Relaxed surfaces of SrHfB2O6 (R-3)

Miller indices refer to the conventional cell with roughly a = 5.0 Å, c = 16.3 Å. A slab's termination, or an adsorbate's site, needn't be the most stable one. Unless it was free, the lattice is the bulk crystal's, which may come from another functional.

A (01-12) slab (6 B, 3 Hf, 18 O and 3 Sr atoms), relaxed in r2SCAN+rVV10:
30
Lattice="5.0266 0 0 0 6.2021 0 0 0 29.095" pbc="T T F"
O 1.17 5.355 9.283
B 4.855 5.278 9.496
O 3.995 0.169 9.584
O 4.213 4.102 9.854
Hf 2.608 5.217 10.666
Sr 5.012 2.031 10.813
O 2.07 3.362 11.451
O 1.137 6.187 11.857
O 3.808 5.878 12.307
B 0.108 5.687 12.622
B 2.512 2.842 12.655
O 3.858 2.756 12.892
O 1.617 2.352 13.567
O 0.437 5.045 13.793
Sr 2.513 0.091 14.547
Hf 0 3.192 14.547
O 4.589 1.339 15.302
O 3.409 4.032 15.528
O 1.168 3.628 16.203
B 2.515 3.543 16.44
B 4.919 0.698 16.473
O 1.218 0.507 16.788
O 3.889 0.198 17.238
O 2.957 3.023 17.644
Sr 0.015 4.354 18.282
Hf 2.419 1.168 18.429
O 0.814 2.282 19.241
O 1.031 0.013 19.511
B 0.172 1.107 19.599
O 3.857 1.03 19.812

A (10-14) slab (8 B, 4 Hf, 24 O and 4 Sr atoms), relaxed in r2SCAN+rVV10:
40
Lattice="5.0266 0 0 0 7.9833 0 0 0 26.3532" pbc="T T F"
O 1.086 3.726 8.039
O 4.751 7.358 8.006
B 0.09 0.537 8.522
O 3.788 4.204 8.549
O 1.455 0.9 8.62
Sr 2.485 6.531 8.61
B 0.114 4.359 8.763
Hf 2.541 2.593 8.885
O 4.209 1.445 9.125
O 0.542 5.192 9.782
O 2.087 2.794 10.801
O 3.416 6.778 11.03
Sr 4.97 1.6 11.624
O 1.175 7.371 11.581
B 2.542 3.789 11.675
Hf 0.02 5.656 11.672
O 3.891 3.927 11.815
B 2.529 7.513 11.782
O 1.651 4.538 12.377
O 2.991 0.459 12.677
O 4.549 6.012 13.676
O 0.862 1.934 13.976
O 3.649 2.544 14.538
B 5.011 6.942 14.571
Hf 2.494 0.816 14.681
B 4.998 2.683 14.679
Sr 2.57 4.872 14.729
O 1.338 7.084 14.773
O 4.124 7.677 15.324
O 0.426 3.678 15.552
O 1.971 1.279 16.571
O 3.331 5.027 17.228
Hf 4.999 3.878 17.468
B 2.399 2.113 17.59
O 1.058 5.572 17.733
Sr 0.028 7.924 17.743
O 3.752 2.268 17.804
B 2.423 5.935 17.832
O 1.427 2.746 18.314
O 2.789 7.097 18.347

A (10-17) slab (20 B, 10 Hf, 60 O and 10 Sr atoms), relaxed in r2SCAN+rVV10:
100
Lattice="10.0532 0 0 -2.5133 11.5419 0 0 0 25.7365" pbc="T T F"
O 1.174 8.653 7.941
O -1.212 8.788 7.889
O 6.303 8.591 7.951
Sr 7.6 10.827 8.064
B 0.028 9.303 8.223
O 3.951 8.615 8.415
B 5.17 9.193 8.446
O 8.746 5.617 8.485
O 4.971 4.286 8.835
O 0 10.555 8.819
O 1.16 5.802 8.853
Hf 7.682 7.441 9.002
Hf 2.404 7.527 8.994
O 5.359 10.473 8.976
B -0.161 6.127 9.064
B 5 5.531 9.302
O 6.203 6.181 9.605
O 0.877 0.958 9.731
Sr 7.284 3.8 9.725
O 3.826 6.19 9.686
O 5.958 1.058 9.941
Sr 2.667 3.96 9.938
O -0.466 7.193 9.911
O 8.674 1.598 10.023
B -0.043 1.871 10.199
O 3.665 1.64 10.283
B 5.007 1.858 10.492
Hf -0.019 11.528 10.626
Hf 7.493 0.001 10.699
O 0.37 3.06 10.744
O 7.137 8.529 10.661
O 2.216 8.291 10.794
B 2.551 9.588 11.156
B 7.54 9.717 11.246
O 5.417 2.921 11.272
O 3.851 9.911 11.369
O -1.178 9.963 11.378
O 1.544 10.458 11.442
O 6.626 10.646 11.667
O 8.337 4.804 11.847
Sr 4.98 7.551 11.818
Sr 0.008 7.81 12.138
O 3.452 4.719 12.232
O 1.214 5.48 12.175
O 2.109 0.817 12.499
B 7.509 5.66 12.546
O 7.073 0.836 12.576
Hf -0.035 3.865 12.639
O 6.156 5.422 12.585
B 2.518 5.66 12.584
Hf 5.062 3.748 13.097
B 2.509 1.953 13.153
B 7.571 1.953 13.19
O 8.924 2.191 13.151
O 2.918 6.796 13.237
O 8.007 6.777 13.161
O 1.575 2.894 13.504
O 3.813 2.133 13.562
Sr 2.505 11.345 13.598
Sr 0.047 0.062 13.918
O 6.743 2.809 13.889
O 5.941 8.509 14.07
O 0.97 8.697 14.295
O -1.337 9.244 14.367
O 3.691 9.192 14.358
O -0.391 4.692 14.465
B 5.027 9.438 14.49
B -0.038 9.566 14.581
O 0.297 10.863 14.942
O 4.657 4.553 14.993
Hf 7.586 7.612 15.038
Hf 2.532 7.627 15.111
O 5.43 10.625 15.076
B 0.019 5.754 15.245
B 5.07 5.742 15.538
O 1.362 5.973 15.454
O 6.406 6.015 15.714
O 5.493 0.42 15.825
Sr 2.359 3.653 15.798
O -0.931 6.555 15.795
Sr 7.796 3.813 16.012
O 4.149 6.655 16.005
O 1.201 1.423 16.051
O 8.877 1.432 16.131
B 0.027 2.081 16.435
Hf 2.622 0.086 16.743
Hf 7.398 0.172 16.735
B 5.188 1.486 16.672
O 7.207 8.682 16.761
O 3.866 1.811 16.883
O 0.055 3.327 16.902
O 2.514 8.6 16.918
O 6.333 1.996 17.252
B 7.397 9.962 17.291
O -1.437 10.54 17.322
B 2.486 9.852 17.513
Sr 4.966 8.328 17.673
O 3.725 10.367 17.847
O 1.339 10.502 17.795
O 6.264 10.564 17.785

A (0001) slab (12 B, 6 Hf, 36 O and 6 Sr atoms), relaxed in r2SCAN+rVV10:
60
Lattice="5.0266 0 0 0 8.7063 0 0 0 31.8436" pbc="T T F"
Sr 0.026 8.679 8.404
O 2.388 8.685 8.916
O 1.293 2.499 9.033
O 4.059 1.994 9.1
B 0.013 2.958 9.146
B 2.52 7.339 9.233
O 4.713 4.247 9.295
O 1.401 6.599 9.333
O 3.784 6.874 9.325
Hf 2.509 1.59 10.343
Hf 5.007 5.745 10.532
O 0.843 0.997 11.438
O 3.617 0.265 11.55
B 4.96 8.683 11.624
O 2.963 3.049 11.681
B 2.501 4.348 11.721
O 1.154 4.578 11.768
O 3.388 5.38 11.774
O 0.349 7.402 11.846
Sr 5.013 2.837 13.191
Sr 2.55 7.286 13.172
O 1.55 0.44 14.616
O 3.815 1.141 14.679
B 2.478 1.452 14.684
O 2.067 2.76 14.664
O 4.173 4.714 14.718
O 1.37 5.586 14.71
B 0.01 5.784 14.746
O 4.532 7.062 14.781
Hf 0 0 15.922
Hf 2.513 4.353 15.922
O 0.495 1.645 17.063
B 5.016 2.922 17.098
O 3.656 3.12 17.134
O 0.853 3.992 17.125
O 2.96 5.947 17.179
B 2.548 7.254 17.16
O 1.212 7.565 17.164
O 3.476 8.267 17.227
Sr 2.477 1.42 18.672
Sr 0.013 5.869 18.652
O 4.677 1.304 19.998
O 1.638 3.327 20.07
O 3.872 4.129 20.075
B 2.525 4.358 20.123
B 0.066 0.024 20.22
O 2.064 5.657 20.163
O 1.41 8.441 20.293
O 4.184 7.709 20.406
Hf 0.019 2.961 21.312
Hf 2.518 7.116 21.501
O 1.243 1.832 22.518
O 3.625 2.108 22.511
O 0.313 4.46 22.549
B 2.507 1.368 22.61
B 5.013 5.749 22.698
O 0.968 6.713 22.743
O 3.733 6.207 22.81
O 2.639 0.022 22.928
Sr 5.001 0.027 23.44

A (01-12) slab (10 B, 5 Hf, 30 O and 5 Sr atoms), relaxed in r2SCAN+rVV10 with the first 18 atoms held:
50
Lattice="5.0266 0 0 0 6.2021 0 0 0 36.7894" pbc="T T F"
O 4.567 1.356 15.394
O 3.405 4.086 15.48
O 1.163 3.714 16.183
B 2.513 3.579 16.394
B 0 0.768 16.548
O 1.351 0.634 16.759
O 4.135 0.262 17.462
O 2.972 2.991 17.548
Hf 2.513 1.155 18.395
Sr 0 4.256 18.395
O 2.054 5.521 19.242
O 0.891 2.049 19.328
O 3.676 1.677 20.03
B 0 1.542 20.241
B 2.513 4.934 20.395
O 3.864 4.799 20.606
O 1.622 4.427 21.309
O 0.459 0.955 21.395
O 1.2 5.317 9.255
B 4.885 5.249 9.472
O 4.03 0.142 9.557
O 4.243 4.074 9.839
Hf 2.637 5.19 10.634
Sr 5.007 2.007 10.837
O 2.092 3.343 11.443
O 1.179 6.17 11.832
O 3.846 5.869 12.265
B 0.142 5.668 12.589
B 2.501 2.821 12.658
O 3.839 2.709 12.926
O 1.582 2.337 13.55
O 0.459 5.031 13.762
Sr 2.546 0.104 14.472
Hf 5.023 3.199 14.569
Hf 0.003 5.314 22.22
Sr 2.48 2.207 22.317
O 4.568 3.482 23.028
O 3.445 6.176 23.24
O 1.187 5.804 23.863
B 2.525 5.692 24.132
B 4.885 2.845 24.2
O 1.18 2.644 24.525
O 3.848 2.343 24.957
O 2.934 5.17 25.346
Sr 0.02 0.303 25.953
Hf 2.39 3.323 26.155
O 0.784 4.438 26.95
O 0.997 2.168 27.232
B 0.142 3.263 27.317
O 3.827 3.195 27.534
